Relaxed structures from a DFT study of S substituting for Ru at the coincidence interface of RuAl(110) with Si-terminated 3C-SiC(111)

They can include metastable forms and reference structures, such as a clean host or a free molecule. Learned potentials proposed many of the starting structures, and made any amorphous part.

A slab (Al78C80Ru78Si80, net moment 12.8 μB), relaxed in r2SCAN with the first 66 atoms held:
316
Lattice="-8.9482 8.4365 0 -5.9655 -12.6547 0 0 0 33.66" pbc="T T F"
Si -3.815 -3.89 14.043
Si -0.074 -0.059 14.044
Si -10.504 2.497 14.022
Si -5.266 -9.76 14.102
Si -7.515 -7.658 14.121
Si -4.512 -6.818 14.068
Si -9.772 -5.571 14.098
Si -6.78 -4.674 14.054
Si -11.979 -3.455 14.092
Si -9.026 -2.583 14.074
Si -6.049 -1.75 14.074
Si -3.044 -0.958 14.117
Si -11.249 -0.465 14.066
Si -8.294 0.38 14.081
Si -5.274 1.254 14.079
Si -2.323 2.077 14.072
Si -7.533 3.328 14.097
Si -4.564 4.195 14.066
Si -9.776 5.386 14.07
Si -6.815 6.277 14.053
C -4.012 -8.504 14.644
C -8.513 -4.281 14.636
C -10.742 -2.168 14.622
C -6.299 4.602 14.642
C -7.003 -9.369 14.675
C -9.242 -7.257 14.709
C -3.278 -5.556 14.661
C -11.516 -5.171 14.701
C -5.529 -3.414 14.696
C -2.553 -2.675 14.686
C -7.768 -1.312 14.749
C -4.812 -0.457 14.726
C -10.011 0.809 14.672
C -7.011 1.589 14.706
C -4.04 2.533 14.726
C -9.258 3.713 14.658
C -8.579 6.693 14.696
C -6.235 -6.356 14.803
C -13.73 -3.068 14.751
C -1.851 0.372 14.762
Ru -6.372 -0.106 16.366
Ru -6.388 -4.475 16.504
Ru -9.369 -4.341 16.546
Ru -3.488 -0.151 16.487
Ru -0.463 -0.214 16.475
Ru -9.481 -8.559 16.567
Ru -6.478 -8.618 16.611
Ru -12.351 -4.352 16.628
Ru -3.326 -4.41 16.563
Ru -9.439 -0.077 16.608
Al -11.008 1.851 16.601
Al -7.975 -6.51 16.725
Al -10.937 -6.439 16.668
Al -4.968 -2.362 16.663
Al -13.923 -2.303 16.742
Al -2.024 -2.256 16.685
Al -10.909 -2.214 16.676
Al -7.884 -2.237 16.699
Ru -12.575 -0.149 16.739
Al -7.847 1.945 16.654
Al -4.851 2.02 16.721
Ru -6.439 4.141 16.685
Al -7.944 6.161 16.658
Al -7.885 -10.7 16.758
Al -4.991 -6.472 16.762
Ru -9.382 3.953 16.754
Si -5.329 -9.727 6.524
Si -7.567 -7.613 6.531
Si -4.59 -6.774 6.523
Si -9.805 -5.502 6.536
Si -6.819 -4.665 6.534
Si -3.835 -3.813 6.517
Si -12.039 -3.397 6.528
Si -9.053 -2.554 6.532
Si -6.068 -1.707 6.525
Si -3.09 -0.863 6.527
Si -11.292 -0.449 6.527
Si -0.108 -0.024 6.531
Si -8.305 0.398 6.523
Si -5.321 1.245 6.531
Si -2.342 2.084 6.532
Si -10.544 2.508 6.516
Si -7.562 3.352 6.523
Si -4.576 4.197 6.533
Si -9.802 5.463 6.524
Si -6.82 6.309 6.532
C -7.06 -9.307 7.134
C -4.078 -8.467 7.127
C -9.298 -7.195 7.141
C -6.317 -6.358 7.141
C -3.332 -5.514 7.114
C -11.537 -5.087 7.141
C -8.551 -4.247 7.141
C -5.567 -3.403 7.13
C -13.773 -2.982 7.132
C -2.586 -2.558 7.132
C -10.787 -2.14 7.135
C -7.801 -1.294 7.133
C -4.821 -0.448 7.138
C -1.839 0.392 7.141
C -10.04 0.814 7.123
C -7.056 1.659 7.13
C -4.072 2.504 7.142
C -9.296 3.767 7.124
C -6.312 4.612 7.129
C -8.553 6.718 7.139
Si -7.053 -9.312 9.037
Si -4.071 -8.475 9.031
Si -9.292 -7.203 9.043
Si -6.309 -6.366 9.041
Si -3.326 -5.522 9.018
Si -11.531 -5.093 9.042
Si -8.544 -4.253 9.043
Si -5.56 -3.409 9.031
Si -13.767 -2.985 9.035
Si -2.582 -2.566 9.032
Si -10.78 -2.145 9.039
Si -7.794 -1.298 9.036
Si -4.815 -0.453 9.04
Si -1.835 0.388 9.042
Si -10.035 0.807 9.027
Si -7.051 1.655 9.033
Si -4.066 2.5 9.045
Si -9.291 3.759 9.026
Si -6.308 4.606 9.032
Si -8.549 6.711 9.04
C -5.057 -5.105 9.643
C -2.078 -4.262 9.64
C -9.527 -0.885 9.647
C -11.771 1.223 9.639
C -8.784 2.066 9.646
C -6.552 -11.006 9.657
C -8.781 -8.894 9.667
C -5.802 -8.06 9.663
C -11.029 -6.785 9.657
C -8.042 -5.947 9.667
C -13.269 -4.679 9.655
C -10.277 -3.837 9.668
C -7.289 -2.992 9.656
C -4.313 -2.146 9.658
C -12.514 -1.732 9.653
C -1.337 -1.306 9.663
C -6.545 -0.036 9.661
C -3.565 0.803 9.668
C -5.802 2.914 9.652
C -8.043 5.015 9.653
Si -5.049 -5.113 11.535
Si -13.263 -4.682 11.547
Si -2.075 -4.268 11.534
Si -9.525 -0.886 11.543
Si -11.764 1.21 11.535
Si -8.776 2.057 11.543
Si -5.797 2.918 11.549
Si -6.544 -11.003 11.553
Si -8.778 -8.89 11.568
Si -5.791 -8.068 11.566
Si -11.029 -6.792 11.552
Si -8.034 -5.955 11.564
Si -10.273 -3.842 11.57
Si -7.286 -2.995 11.551
Si -4.311 -2.155 11.554
Si -12.502 -1.737 11.555
Si -1.334 -1.319 11.559
Si -6.544 -0.033 11.56
Si -3.561 0.801 11.566
Si -8.043 5.003 11.551
C -3.81 -3.849 12.15
C -10.515 2.471 12.138
C -5.283 -9.77 12.183
C -7.514 -7.634 12.202
C -4.548 -6.798 12.168
C -9.774 -5.542 12.188
C -6.776 -4.695 12.164
C -12.014 -3.436 12.18
C -9.008 -2.576 12.172
C -6.039 -1.73 12.18
C -3.069 -0.897 12.205
C -11.252 -0.473 12.15
C -0.093 -0.045 12.167
C -8.276 0.367 12.173
C -5.287 1.23 12.183
C -2.312 2.06 12.181
C -7.527 3.308 12.175
C -4.55 4.178 12.161
C -9.775 5.423 12.164
C -6.809 6.279 12.161
Ru -6.447 -10.722 18.744
Al -7.958 -8.584 18.705
Ru -12.399 -6.479 18.74
Ru -3.459 -6.507 18.74
Ru -9.44 -6.445 18.728
Al -13.895 -4.378 18.742
Al -7.913 -4.36 18.678
Al -4.936 -4.379 18.679
Ru -9.408 -2.263 18.696
Ru -6.422 -2.258 18.671
Ru -12.41 -2.236 18.726
Ru -3.474 -2.238 18.698
Al -10.871 -0.157 18.745
Al -4.963 -0.154 18.696
Al -1.943 -0.174 18.729
Al -7.914 -0.148 18.703
Ru -3.438 1.926 18.742
Ru -9.437 1.999 18.666
Ru -6.419 1.952 18.695
Al -4.9 4.068 18.748
Ru -9.423 6.147 18.677
Al -5.021 -8.595 18.825
Ru -6.463 -6.478 18.766
Al -10.94 -4.347 18.76
Al -10.989 4.077 18.791
Al -7.885 4.072 18.831
Ru -9.41 -8.591 20.84
Al -10.912 -6.475 20.849
Ru -9.415 -4.359 20.834
Ru -6.439 -4.363 20.813
Ru -3.485 -4.371 20.842
Al -13.9 -2.261 20.849
Al -10.907 -2.254 20.83
Al -7.923 -2.254 20.816
Al -4.957 -2.256 20.826
Al -1.969 -2.267 20.822
Ru -3.459 -0.161 20.835
Ru -0.471 -0.167 20.834
Ru -9.411 -0.141 20.825
Ru -6.439 -0.149 20.814
Al -10.907 1.96 20.832
Al -7.936 1.963 20.814
Al -4.944 1.951 20.841
Ru -9.432 4.065 20.849
Al -7.931 6.164 20.834
Al -7.93 -10.717 20.86
Ru -6.474 -8.596 20.869
Al -7.95 -6.47 20.854
Al -4.954 -6.487 20.856
Ru -12.411 -4.373 20.852
Ru -12.401 -0.148 20.855
Ru -6.416 4.059 20.859
Al -10.908 -4.367 22.946
Al -7.927 -4.368 22.94
Al -4.962 -4.372 22.948
Ru -9.419 -2.258 22.947
Ru -6.443 -2.259 22.948
Ru -3.461 -2.265 22.948
Al -10.907 -0.15 22.942
Al -4.952 -0.154 22.939
Al -1.968 -0.156 22.944
Al -7.928 -0.149 22.937
Al -10.921 4.064 22.945
Al -7.93 4.066 22.944
Ru -6.439 -10.702 22.965
Al -7.943 -8.591 22.972
Al -4.953 -8.588 22.952
Ru -12.407 -6.478 22.959
Ru -9.425 -6.476 22.964
Ru -6.446 -6.48 22.961
Ru -3.456 -6.479 22.958
Al -13.902 -4.373 22.952
Ru -12.403 -2.261 22.954
Ru -9.42 1.958 22.95
Ru -6.441 1.957 22.951
Ru -3.46 1.953 22.961
Al -4.938 4.068 22.957
Ru -9.427 6.171 22.951
Ru -12.404 -4.369 25.043
Ru -9.42 -4.369 25.044
Ru -6.443 -4.37 25.046
Ru -3.458 -4.37 25.041
Ru -12.405 -0.151 25.044
Ru -9.422 -0.153 25.039
Ru -6.441 -0.153 25.041
Ru -3.461 -0.154 25.043
Ru -0.478 -0.153 25.046
Ru -9.423 4.066 25.043
Ru -6.442 4.067 25.045
Al -7.934 -10.698 25.064
Ru -9.427 -8.589 25.058
Ru -6.44 -8.59 25.054
Al -10.915 -6.479 25.065
Al -7.933 -6.48 25.066
Al -4.952 -6.479 25.06
Al -13.896 -2.262 25.062
Al -10.911 -2.261 25.056
Al -7.931 -2.261 25.054
Al -4.951 -2.263 25.053
Al -1.969 -2.261 25.055
Al -10.912 1.957 25.057
Al -7.931 1.956 25.055
Al -4.952 1.956 25.059
Al -7.934 6.176 25.059
Al -7.932 -8.588 27.139
Al -4.946 -8.588 27.133
Al -13.897 -4.369 27.128
Al -10.914 -4.371 27.128
Al -7.932 -4.372 27.132
Al -4.948 -4.371 27.128
Al -10.911 -0.153 27.126
Al -7.933 -0.154 27.125
Al -4.952 -0.152 27.128
Al -1.969 -0.151 27.129
Ru -9.422 1.958 27.149
Al -10.916 4.067 27.125
Al -7.934 4.067 27.128
Al -4.954 4.065 27.136
Ru -6.439 -10.696 27.158
Ru -12.409 -6.48 27.155
Ru -9.426 -6.48 27.16
Ru -6.439 -6.478 27.159
Ru -3.455 -6.481 27.151
Ru -12.403 -2.262 27.153
Ru -9.421 -2.263 27.152
Ru -6.441 -2.263 27.151
Ru -3.461 -2.261 27.151
Ru -6.444 1.953 27.153
Ru -3.459 1.956 27.158
Ru -9.426 6.177 27.151

A slab (Al78C80Ru77SSi80, net moment 18 μB), relaxed in r2SCAN with the first 66 atoms held:
316
Lattice="-8.9482 8.4365 0 -5.9655 -12.6547 0 0 0 33.66" pbc="T T F"
Si -3.815 -3.89 14.043
Si -0.074 -0.059 14.044
Si -10.504 2.497 14.022
Si -5.266 -9.76 14.102
Si -7.515 -7.658 14.121
Si -4.512 -6.818 14.068
Si -9.772 -5.571 14.098
Si -6.78 -4.674 14.054
Si -11.979 -3.455 14.092
Si -9.026 -2.583 14.074
Si -6.049 -1.75 14.074
Si -3.044 -0.958 14.117
Si -11.249 -0.465 14.066
Si -8.294 0.38 14.081
Si -5.274 1.254 14.079
Si -2.323 2.077 14.072
Si -7.533 3.328 14.097
Si -4.564 4.195 14.066
Si -9.776 5.386 14.07
Si -6.815 6.277 14.053
C -4.012 -8.504 14.644
C -8.513 -4.281 14.636
C -10.742 -2.168 14.622
C -6.299 4.602 14.642
C -7.003 -9.369 14.675
C -9.242 -7.257 14.709
C -3.278 -5.556 14.661
C -11.516 -5.171 14.701
C -5.529 -3.414 14.696
C -2.553 -2.675 14.686
C -7.768 -1.312 14.749
C -4.812 -0.457 14.726
C -10.011 0.809 14.672
C -7.011 1.589 14.706
C -4.04 2.533 14.726
C -9.258 3.713 14.658
C -8.579 6.693 14.696
C -6.235 -6.356 14.803
C -13.73 -3.068 14.751
C -1.851 0.372 14.762
Ru -6.372 -0.106 16.366
Ru -6.388 -4.475 16.504
Ru -9.369 -4.341 16.546
Ru -3.488 -0.151 16.487
Ru -0.463 -0.214 16.475
Ru -9.481 -8.559 16.567
Ru -6.478 -8.618 16.611
Ru -12.351 -4.352 16.628
Ru -3.326 -4.41 16.563
Ru -9.439 -0.077 16.608
Al -11.008 1.851 16.601
Al -7.975 -6.51 16.725
Al -10.937 -6.439 16.668
Al -4.968 -2.362 16.663
Al -13.923 -2.303 16.742
Al -2.024 -2.256 16.685
Al -10.909 -2.214 16.676
Al -7.884 -2.237 16.699
Ru -12.575 -0.149 16.739
Al -7.847 1.945 16.654
Al -4.851 2.02 16.721
Ru -6.439 4.141 16.685
Al -7.944 6.161 16.658
Al -7.885 -10.7 16.758
Al -4.991 -6.472 16.762
Ru -9.382 3.953 16.754
S -8.797 -8.89 4.881
Si -5.326 -9.723 6.55
Si -4.574 -6.787 6.476
Si -6.833 -4.657 6.486
Si -3.836 -3.818 6.488
Si -12.031 -3.39 6.514
Si -9.055 -2.552 6.517
Si -6.076 -1.713 6.505
Si -3.105 -0.865 6.477
Si -11.288 -0.449 6.51
Si -0.09 -0.015 6.478
Si -8.306 0.393 6.507
Si -10.543 2.504 6.487
Si -7.558 3.335 6.474
Si -9.798 5.462 6.489
Si -6.807 6.322 6.481
Si -7.65 -7.704 6.613
Si -9.801 -5.503 6.56
Si -5.324 1.242 6.553
Si -2.375 2.201 6.614
Si -4.457 4.164 6.613
C -6.359 -6.403 7.018
C -1.854 0.449 7.02
C -6.25 4.598 7.012
C -4.076 -8.465 7.129
C -3.337 -5.515 7.099
C -11.535 -5.087 7.136
C -8.55 -4.247 7.14
C -5.571 -3.414 7.112
C -13.77 -2.982 7.129
C -2.584 -2.55 7.105
C -10.785 -2.138 7.134
C -7.801 -1.296 7.129
C -4.821 -0.454 7.13
C -10.04 0.815 7.116
C -7.057 1.658 7.128
C -9.286 3.769 7.101
C -8.548 6.722 7.108
C -7.037 -9.316 7.243
C -9.302 -7.176 7.248
C -4.088 2.482 7.248
Si -4.066 -8.473 9.034
Si -6.323 -6.382 9.01
Si -3.325 -5.524 9
Si -11.532 -5.089 9.04
Si -8.542 -4.247 9.045
Si -5.564 -3.412 9.013
Si -13.763 -2.986 9.034
Si -2.584 -2.566 9.007
Si -10.778 -2.142 9.035
Si -7.795 -1.297 9.03
Si -4.817 -0.46 9.035
Si -1.839 0.406 9.01
Si -10.035 0.807 9.019
Si -7.056 1.653 9.032
Si -9.289 3.756 9.003
Si -6.288 4.602 9.004
Si -8.544 6.716 9.01
Si -7.038 -9.316 9.113
Si -9.296 -7.189 9.119
Si -4.078 2.487 9.12
C -5.067 -5.117 9.606
C -13.269 -4.68 9.645
C -2.076 -4.26 9.619
C -4.313 -2.153 9.643
C -12.514 -1.732 9.649
C -1.337 -1.296 9.619
C -9.526 -0.884 9.642
C -11.77 1.226 9.633
C -8.786 2.068 9.637
C -8.031 5.015 9.61
C -6.549 -11.018 9.666
C -8.781 -8.895 9.706
C -5.795 -8.051 9.673
C -11.039 -6.783 9.665
C -8.033 -5.939 9.674
C -10.276 -3.837 9.663
C -7.287 -2.991 9.65
C -6.544 -0.036 9.655
C -3.56 0.789 9.675
C -5.813 2.918 9.662
Si -5.053 -5.118 11.521
Si -13.263 -4.683 11.544
Si -2.074 -4.269 11.521
Si -7.285 -2.993 11.55
Si -4.311 -2.16 11.546
Si -1.334 -1.315 11.541
Si -9.524 -0.885 11.541
Si -11.761 1.212 11.533
Si -8.778 2.058 11.539
Si -8.038 5.003 11.534
Si -6.543 -11.012 11.563
Si -8.779 -8.89 11.597
Si -5.785 -8.061 11.577
Si -11.037 -6.791 11.563
Si -8.027 -5.95 11.575
Si -10.272 -3.841 11.569
Si -12.501 -1.736 11.555
Si -6.544 -0.034 11.559
Si -3.557 0.792 11.575
Si -5.806 2.921 11.56
C -3.812 -3.854 12.134
C -11.251 -0.473 12.145
C -10.515 2.474 12.131
C -9.773 5.426 12.14
C -5.283 -9.77 12.177
C -7.511 -7.632 12.205
C -4.545 -6.795 12.165
C -9.773 -5.543 12.182
C -6.772 -4.692 12.16
C -12.015 -3.437 12.174
C -9.007 -2.576 12.166
C -6.037 -1.73 12.174
C -3.066 -0.905 12.198
C -0.092 -0.051 12.162
C -8.275 0.369 12.167
C -5.286 1.23 12.177
C -2.311 2.055 12.184
C -7.533 3.31 12.17
C -4.554 4.179 12.164
C -6.813 6.279 12.156
Ru -6.449 -10.722 18.745
Al -7.959 -8.584 18.707
Ru -12.398 -6.478 18.741
Ru -3.46 -6.502 18.741
Ru -9.44 -6.445 18.728
Al -13.896 -4.378 18.741
Al -7.915 -4.359 18.678
Al -4.935 -4.379 18.679
Ru -9.409 -2.263 18.696
Ru -6.423 -2.257 18.671
Ru -12.41 -2.238 18.724
Ru -3.475 -2.238 18.697
Al -10.872 -0.156 18.742
Al -4.961 -0.154 18.698
Al -1.945 -0.173 18.73
Al -7.913 -0.147 18.703
Ru -3.437 1.927 18.742
Ru -9.437 2 18.664
Ru -6.417 1.953 18.695
Ru -9.422 6.148 18.677
Al -5.023 -8.594 18.824
Ru -6.464 -6.477 18.767
Al -10.938 -4.347 18.76
Al -10.99 4.079 18.792
Al -7.883 4.072 18.831
Al -4.9 4.068 18.75
Ru -9.41 -8.59 20.844
Al -10.908 -6.476 20.85
Ru -12.412 -4.372 20.85
Ru -9.414 -4.362 20.838
Ru -6.44 -4.361 20.811
Ru -3.486 -4.365 20.845
Al -13.898 -2.259 20.842
Al -10.904 -2.255 20.825
Al -7.925 -2.254 20.815
Al -4.954 -2.253 20.829
Al -1.974 -2.265 20.822
Ru -3.459 -0.161 20.837
Ru -0.472 -0.164 20.837
Ru -9.411 -0.141 20.822
Ru -6.439 -0.148 20.815
Al -10.91 1.963 20.828
Al -7.938 1.963 20.807
Al -4.934 1.951 20.849
Ru -9.432 4.067 20.846
Al -7.931 6.165 20.832
Al -7.938 -10.716 20.866
Ru -6.475 -8.595 20.87
Al -7.952 -6.471 20.857
Al -4.952 -6.485 20.856
Ru -12.401 -0.146 20.85
Ru -6.414 4.058 20.862
Al -4.949 -8.586 22.947
Al -13.899 -4.375 22.949
Al -10.908 -4.369 22.942
Al -7.925 -4.368 22.939
Al -4.964 -4.371 22.946
Ru -12.4 -2.26 22.947
Ru -9.421 -2.258 22.947
Ru -6.443 -2.259 22.948
Ru -3.463 -2.267 22.95
Al -10.908 -0.149 22.935
Al -7.93 -0.15 22.933
Al -4.947 -0.148 22.947
Ru -9.423 1.959 22.943
Ru -6.446 1.958 22.939
Al -10.92 4.067 22.941
Al -7.933 4.071 22.941
Ru -9.43 6.174 22.944
Ru -6.435 -10.701 22.954
Al -7.947 -8.594 22.981
Ru -12.403 -6.479 22.953
Ru -9.423 -6.473 22.966
Ru -6.446 -6.479 22.962
Ru -3.454 -6.477 22.959
Al -1.976 -0.151 22.952
Ru -3.459 1.954 22.993
Al -4.93 4.064 22.967
Ru -6.434 -8.589 25.047
Ru -12.404 -4.368 25.038
Ru -9.425 -4.371 25.035
Ru -6.442 -4.369 25.048
Ru -3.453 -4.366 25.031
Al -13.89 -2.258 25.046
Ru -9.428 -0.155 25.031
Ru -6.447 -0.153 25.033
Ru -12.399 -0.147 25.036
Ru -0.475 -0.147 25.036
Al -7.936 1.954 25.039
Ru -9.423 4.067 25.037
Ru -6.445 4.062 25.036
Al -7.934 6.177 25.05
Al -7.912 -10.696 25.058
Ru -9.425 -8.599 25.116
Al -10.927 -6.477 25.064
Al -7.923 -6.475 25.073
Al -4.947 -6.475 25.063
Al -10.915 -2.262 25.058
Al -7.936 -2.263 25.059
Al -4.961 -2.267 25.06
Al -1.956 -2.263 25.054
Ru -3.462 -0.147 25.097
Al -10.908 1.961 25.059
Al -4.975 1.953 25.051
Ru -6.403 -10.685 27.131
Al -7.86 -8.524 27.124
Al -4.931 -8.548 27.124
Al -13.894 -4.378 27.119
Al -10.92 -4.372 27.123
Al -7.957 -4.382 27.134
Al -4.922 -4.355 27.129
Ru -12.417 -2.257 27.149
Ru -3.449 -2.235 27.142
Al -10.912 -0.151 27.118
Al -7.947 -0.189 27.115
Al -5.02 -0.207 27.111
Al -1.907 -0.179 27.111
Ru -6.48 1.948 27.126
Ru -9.408 1.957 27.146
Al -10.909 4.073 27.119
Al -7.938 4.082 27.118
Al -5.019 4.102 27.117
Ru -12.424 -6.466 27.159
Ru -9.437 -6.498 27.152
Ru -3.435 -6.468 27.152
Ru -6.417 -6.441 27.166
Ru -9.44 -2.27 27.154
Ru -6.461 -2.293 27.159
Ru -9.413 6.17 27.155
